Relaxed structures: Pm-3m SrTiO3(110) on P21/c SrNb2O6(010)

4 cells of SrTiO3(110) on 1 of SrNb2O6(010), with [001] along [100]; the film is strained by −0.2% and −1.6% in the plane and +0.7% along its normal. The learned potential PET-MAD placed the film on the substrate, for up to three pairs of terminations. DFT then relaxed up to 6 Å on each side of the interface, with the rest of the substrate held and the rest of the film rigid, and the same atoms of each slab alone.

The interface (28 Nb, 168 O, 42 Sr and 28 Ti atoms), relaxed in r2SCAN+rVV10:
266
Lattice="7.6884 0 0 0.068 11.0025 0 0 0 51.84" pbc="T T F"
O 0.099 0.201 6.626
O 3.734 0.201 6.631
O 5.832 9.204 6.972
O 0.255 3.302 7.073
O 3.609 3.3 7.061
O 1.987 9.255 7.515
Nb 4.014 9.541 7.623
Nb 7.737 9.536 7.628
Nb 0.029 1.71 7.843
Nb 3.827 1.713 7.841
Sr 5.801 6.055 7.85
O 5.772 1.583 7.952
Sr 1.95 4.874 8.091
O 1.931 1.407 8.434
O 4.091 7.686 8.421
O 7.527 7.682 8.416
O 7.539 10.477 9.149
O 4.181 10.475 9.15
O 4.127 5.146 9.309
O 7.457 5.14 9.318
O 4.099 2.285 9.839
O 7.466 2.269 9.848
O 1.95 6.826 9.807
Nb 3.752 7.103 10.341
O 1.949 3.935 10.429
Nb 7.729 7.112 10.362
Sr 2.001 10.733 10.405
O 5.804 7.087 10.526
Sr 5.778 0.515 10.729
Nb 0.078 3.896 10.735
Nb 4.008 3.913 10.762
O 0.438 8.676 11.326
O 3.497 8.668 11.344
O 5.802 4.04 11.354
O 0.259 5.815 11.775
O 3.66 5.803 11.775
O 0.265 0.287 12.143
O 3.586 0.286 12.137
O 0.396 3.179 12.61
O 3.467 3.17 12.581
O 5.842 9.581 12.569
O 5.764 1.617 13.18
Sr 5.804 5.926 13.167
Nb 0.148 9.415 13.212
Nb 4.077 9.429 13.172
Nb 7.609 1.587 13.518
O 1.992 9.386 13.55
Nb 3.679 1.573 13.558
Sr 1.952 5.076 13.563
O 4.289 7.832 14.149
O 7.36 7.824 14.12
O 1.915 1.422 14.16
O 4.171 10.717 14.592
O 7.491 10.716 14.587
O 4.137 5.216 14.931
O 7.457 5.214 14.936
O 4.255 2.331 15.374
O 7.326 2.322 15.403
O 1.949 6.923 15.363
O 1.958 3.885 15.973
Nb 3.713 7.074 15.965
Nb 7.643 7.088 16.005
Sr 1.986 10.578 15.96
Nb 0.114 3.914 16.311
O 5.798 7.118 16.343
Sr 5.77 0.425 16.356
Nb 4.043 3.928 16.351
O 0.43 8.68 16.913
O 3.501 8.671 16.942
O 5.808 4.079 16.954
O 0.299 5.788 17.38
O 3.62 5.787 17.386
O 0.265 0.287 17.729
O 3.586 0.286 17.724
O 0.396 3.179 18.196
O 3.467 3.17 18.167
O 5.842 9.581 18.156
O 5.764 1.617 18.766
Sr 5.804 5.926 18.753
Nb 0.148 9.415 18.798
Nb 4.077 9.429 18.758
Nb 3.679 1.573 19.144
Nb 7.609 1.587 19.105
Sr 1.952 5.076 19.149
O 1.992 9.386 19.136
O 1.915 1.422 19.747
O 4.289 7.832 19.735
O 7.36 7.824 19.706
O 4.171 10.717 20.179
O 7.491 10.716 20.173
O 4.117 5.25 20.467
O 7.466 5.245 20.474
O 4.28 2.295 20.947
O 7.307 2.292 20.984
O 1.953 7.008 20.993
O 1.958 3.878 21.431
Nb 3.746 7.108 21.577
Nb 7.659 7.124 21.609
Sr 1.988 10.55 21.62
Nb 0.109 3.922 21.795
Nb 4.029 3.931 21.832
O 5.802 7.073 21.939
Sr 5.77 0.364 21.968
O 5.806 4.087 22.425
O 3.627 8.65 22.634
O 0.319 8.669 22.621
O 0.313 5.786 22.941
O 3.62 5.777 22.948
O 3.669 0.249 23.372
O 0.184 0.269 23.381
O 3.458 3.233 23.613
O 0.38 3.258 23.66
O 5.839 9.426 24.02
O 5.75 1.734 24.313
Sr 5.807 5.689 24.256
O 1.996 9.409 24.514
Nb 0.133 9.547 24.499
Nb 3.991 9.538 24.486
Nb 3.735 1.722 24.712
Nb 7.613 1.743 24.697
Sr 1.95 4.925 24.661
O 1.905 1.572 25.118
O 4.121 10.981 25.908
O 7.553 10.991 25.91
O 4.035 8.413 26.014
O 7.622 8.419 26.026
O 4.001 5.591 26.069
O 7.563 5.591 26.07
O 4.021 2.692 26.343
O 7.51 2.683 26.363
O 1.931 4.257 27.29
Ti 3.893 4.385 27.408
Ti 7.662 4.388 27.412
Sr 1.941 7.139 27.451
Sr 5.788 7.106 27.514
O 1.981 9.819 27.46
Sr 1.899 1.643 27.61
Ti 3.844 9.819 27.563
Ti 7.68 9.818 27.569
Sr 5.744 1.538 27.655
O 5.822 9.762 27.732
O 5.776 4.308 27.754
O 0.042 0.222 28.808
O 3.783 0.215 28.81
O 0.15 5.713 28.838
O 3.732 5.705 28.844
O 3.796 8.415 28.849
O 0.139 8.424 28.859
O 3.75 2.947 29.013
O 0.094 2.958 29.025
O 5.795 7.031 30.149
Sr 1.932 4.331 30.234
O 5.758 1.521 30.254
Ti 3.819 1.607 30.299
Ti 7.692 1.608 30.298
Sr 5.774 4.299 30.268
Ti 3.853 7.03 30.271
Ti 7.724 7.032 30.272
Sr 1.957 9.819 30.309
Sr 5.8 9.811 30.34
O 1.914 1.473 30.383
O 1.95 7.062 30.371
O 7.646 0.113 31.648
O 3.895 5.644 31.632
O 7.675 5.64 31.628
O 3.851 0.117 31.651
O 3.861 2.878 31.723
O 7.671 2.873 31.73
O 3.921 8.392 31.657
O 7.68 8.387 31.661
Sr 1.913 1.542 33.053
Sr 5.758 1.542 33.053
O 1.931 4.292 33.053
Ti 3.853 4.292 33.053
O 5.775 4.292 33.053
Ti 7.697 4.292 33.053
Sr 1.947 7.043 33.053
Sr 5.792 7.043 33.053
O 1.965 9.793 33.053
Ti 3.887 9.793 33.053
O 5.809 9.793 33.053
Ti 7.731 9.793 33.053
O 3.827 0.166 34.442
O 7.671 0.166 34.442
O 3.844 2.917 34.442
O 7.688 2.917 34.442
O 3.861 5.668 34.442
O 7.705 5.668 34.442
O 3.878 8.418 34.442
O 7.722 8.418 34.442
O 1.913 1.542 35.831
Ti 3.836 1.542 35.831
O 5.758 1.542 35.831
Ti 7.68 1.542 35.831
Sr 1.931 4.292 35.831
Sr 5.775 4.292 35.831
O 1.947 7.043 35.831
Ti 3.87 7.043 35.831
O 5.792 7.043 35.831
Ti 7.714 7.043 35.831
Sr 1.965 9.793 35.831
Sr 5.809 9.793 35.831
O 3.827 0.166 37.22
O 7.671 0.166 37.22
O 3.844 2.917 37.22
O 7.688 2.917 37.22
O 3.861 5.668 37.22
O 7.705 5.668 37.22
O 3.878 8.418 37.22
O 7.722 8.418 37.22
Sr 1.913 1.542 38.608
Sr 5.758 1.542 38.608
O 1.931 4.292 38.608
Ti 3.853 4.292 38.608
O 5.775 4.292 38.608
Ti 7.697 4.292 38.608
Sr 1.947 7.043 38.608
Sr 5.792 7.043 38.608
O 1.965 9.793 38.608
Ti 3.887 9.793 38.608
O 5.809 9.793 38.608
Ti 7.731 9.793 38.608
O 3.827 0.166 39.997
O 7.671 0.166 39.997
O 3.844 2.917 39.997
O 7.688 2.917 39.997
O 3.861 5.668 39.997
O 7.705 5.668 39.997
O 3.878 8.418 39.997
O 7.722 8.418 39.997
O 1.913 1.521 41.39
O 5.757 1.521 41.39
Ti 3.837 1.611 41.396
Ti 7.681 1.611 41.396
Sr 1.933 4.326 41.353
Sr 5.777 4.326 41.353
O 1.946 7.022 41.39
O 5.791 7.022 41.39
Ti 3.871 7.112 41.396
Ti 7.715 7.112 41.396
Sr 1.967 9.828 41.353
Sr 5.811 9.828 41.353
O 3.825 0.018 42.658
O 7.669 0.018 42.658
O 3.859 5.52 42.658
O 7.703 5.52 42.658
O 3.838 2.783 42.863
O 7.682 2.783 42.863
O 3.872 8.284 42.863
O 7.716 8.284 42.863
Sr 1.911 1.64 44.127
Sr 5.755 1.64 44.127
Sr 1.945 7.141 44.127
Sr 5.789 7.141 44.127
Ti 3.857 4.585 44.214
Ti 7.701 4.585 44.214
Ti 3.891 10.087 44.214
Ti 7.735 10.087 44.214
O 1.928 4.128 44.368
O 5.772 4.128 44.368
O 1.962 9.63 44.368
O 5.806 9.63 44.368
O 3.825 0.496 45.234
O 7.669 0.496 45.234
O 3.859 5.998 45.234
O 7.703 5.998 45.234

The strained slab of Pm-3m SrTiO3(110) alone (84 O, 28 Sr and 28 Ti atoms), relaxed in r2SCAN+rVV10:
140
Lattice="7.6884 0 0 0.068 11.0025 0 0 0 32" pbc="T T F"
O 3.824 0.44 6.614
O 7.669 0.44 6.614
O 3.859 5.941 6.614
O 7.702 5.942 6.614
O 1.929 4.089 7.489
O 5.773 4.088 7.489
O 1.963 9.589 7.488
O 5.807 9.59 7.49
Ti 3.857 4.532 7.635
Ti 7.701 4.532 7.635
Ti 3.89 10.033 7.635
Ti 7.735 10.033 7.635
Sr 1.91 1.591 7.689
Sr 5.754 1.591 7.689
Sr 1.944 7.092 7.689
Sr 5.788 7.093 7.689
O 3.838 2.731 8.94
O 7.682 2.731 8.94
O 3.872 8.232 8.94
O 7.716 8.232 8.94
O 3.861 5.467 9.196
O 7.704 5.467 9.196
O 3.893 10.968 9.196
O 7.74 10.968 9.196
O 1.912 1.486 10.432
O 5.756 1.484 10.431
Ti 3.836 1.58 10.426
Ti 7.681 1.58 10.426
O 1.946 6.986 10.431
O 5.79 6.987 10.432
Ti 3.87 7.081 10.426
Ti 7.714 7.081 10.426
Sr 1.933 4.292 10.475
Sr 5.777 4.292 10.475
Sr 1.967 9.793 10.476
Sr 5.811 9.793 10.475
O 3.845 2.923 11.782
O 7.688 2.923 11.782
O 3.878 8.424 11.782
O 7.723 8.424 11.782
O 3.826 0.17 11.873
O 7.67 0.17 11.873
O 3.86 5.671 11.873
O 7.704 5.671 11.873
Sr 1.914 1.542 13.214
Sr 5.758 1.542 13.214
O 1.931 4.292 13.214
Ti 3.853 4.292 13.214
O 5.775 4.292 13.214
Ti 7.697 4.292 13.214
Sr 1.948 7.043 13.214
Sr 5.792 7.043 13.214
O 1.965 9.793 13.214
Ti 3.887 9.793 13.214
O 5.809 9.793 13.214
Ti 7.731 9.793 13.214
O 3.827 0.166 14.603
O 7.671 0.166 14.603
O 3.844 2.917 14.603
O 7.688 2.917 14.603
O 3.861 5.667 14.603
O 7.705 5.667 14.603
O 3.878 8.418 14.603
O 7.722 8.418 14.603
O 1.914 1.542 15.992
Ti 3.836 1.542 15.992
O 5.758 1.542 15.992
Ti 7.68 1.542 15.992
Sr 1.931 4.292 15.992
Sr 5.775 4.292 15.992
O 1.948 7.043 15.992
Ti 3.87 7.043 15.992
O 5.792 7.043 15.992
Ti 7.714 7.043 15.992
Sr 1.965 9.793 15.992
Sr 5.809 9.793 15.992
O 3.827 0.166 17.38
O 7.671 0.166 17.38
O 3.844 2.917 17.38
O 7.688 2.917 17.38
O 3.861 5.667 17.38
O 7.705 5.667 17.38
O 3.878 8.418 17.38
O 7.722 8.418 17.38
Sr 1.914 1.542 18.769
Sr 5.758 1.542 18.769
O 1.931 4.292 18.769
Ti 3.853 4.292 18.769
O 5.775 4.292 18.769
Ti 7.697 4.292 18.769
Sr 1.948 7.043 18.769
Sr 5.792 7.043 18.769
O 1.965 9.793 18.769
Ti 3.887 9.793 18.769
O 5.809 9.793 18.769
Ti 7.731 9.793 18.769
O 3.827 0.166 20.158
O 7.671 0.166 20.158
O 3.844 2.917 20.158
O 7.688 2.917 20.158
O 3.861 5.667 20.158
O 7.705 5.667 20.158
O 3.878 8.418 20.158
O 7.722 8.418 20.158
Sr 1.933 4.326 21.514
Sr 5.777 4.326 21.514
Sr 1.967 9.827 21.514
Sr 5.811 9.827 21.514
O 1.913 1.52 21.551
O 5.757 1.52 21.551
Ti 3.837 1.611 21.556
Ti 7.681 1.611 21.556
O 1.947 7.022 21.551
O 5.791 7.022 21.551
Ti 3.871 7.112 21.556
Ti 7.715 7.112 21.556
O 3.825 0.018 22.819
O 7.669 0.018 22.819
O 3.859 5.519 22.819
O 7.703 5.519 22.819
O 3.838 2.783 23.023
O 7.682 2.783 23.023
O 3.872 8.284 23.023
O 7.716 8.284 23.023
Sr 1.911 1.64 24.287
Sr 5.755 1.64 24.287
Sr 1.945 7.141 24.287
Sr 5.789 7.141 24.287
Ti 3.857 4.585 24.374
Ti 7.701 4.585 24.374
Ti 3.891 10.087 24.374
Ti 7.735 10.087 24.374
O 1.928 4.128 24.529
O 5.772 4.128 24.529
O 1.962 9.63 24.529
O 5.806 9.63 24.529
O 3.825 0.496 25.395
O 7.669 0.496 25.395
O 3.859 5.997 25.395
O 7.703 5.997 25.395
